Relaxed surfaces of RbCsZrTe3 (P21/c)

Miller indices refer to the conventional cell with roughly a = 9.9 Å, b = 14.8 Å, c = 7.1 Å, beta = 106.8°. A slab's termination, or an adsorbate's site, needn't be the most stable one. Unless it was free, the lattice is the bulk crystal's, which may come from another functional.

A (100) slab (8 Cs, 8 Rb, 24 Te and 8 Zr atoms), relaxed in r2SCAN:
48
Lattice="6.9975 0 0 0 14.8337 0 0 0 37.1201" pbc="T T F"
Rb 0.03 9.271 8.429
Rb 3.529 12.98 8.429
Te 3.529 9.755 9.821
Te 0.03 12.495 9.821
Te 0.028 8.784 11.759
Te 3.527 13.467 11.759
Zr 5.092 11.075 11.891
Zr 1.594 11.176 11.891
Cs 0.048 0.898 12.322
Cs 3.547 6.519 12.322
Te 3.586 2.738 13.716
Te 0.087 4.679 13.716
Te 3.477 10.074 13.951
Te 6.976 12.177 13.951
Cs 0.052 8.117 15.447
Cs 3.551 14.133 15.447
Zr 1.99 3.685 15.836
Zr 5.489 3.732 15.836
Te 0.073 1.347 16.028
Te 3.571 6.07 16.028
Rb 3.547 9.39 17.612
Rb 0.048 12.861 17.612
Te 3.57 2.337 17.823
Te 0.071 5.08 17.823
Te 0.051 9.753 19.297
Te 3.55 12.497 19.297
Rb 0.074 1.973 19.508
Rb 3.573 5.444 19.508
Te 3.549 8.764 21.092
Te 0.05 13.487 21.092
Zr 1.631 11.101 21.284
Zr 5.13 11.149 21.284
Cs 3.569 0.701 21.673
Cs 0.071 6.716 21.673
Te 0.145 2.657 23.169
Te 3.643 4.76 23.169
Te 0.035 10.155 23.404
Te 3.534 12.096 23.404
Cs 3.573 8.315 24.798
Cs 0.075 13.936 24.798
Zr 5.526 3.658 25.229
Zr 2.028 3.759 25.229
Te 3.593 1.367 25.361
Te 0.095 6.05 25.361
Te 0.092 2.339 27.299
Te 3.591 5.078 27.299
Rb 3.591 1.854 28.691
Rb 0.093 5.563 28.691
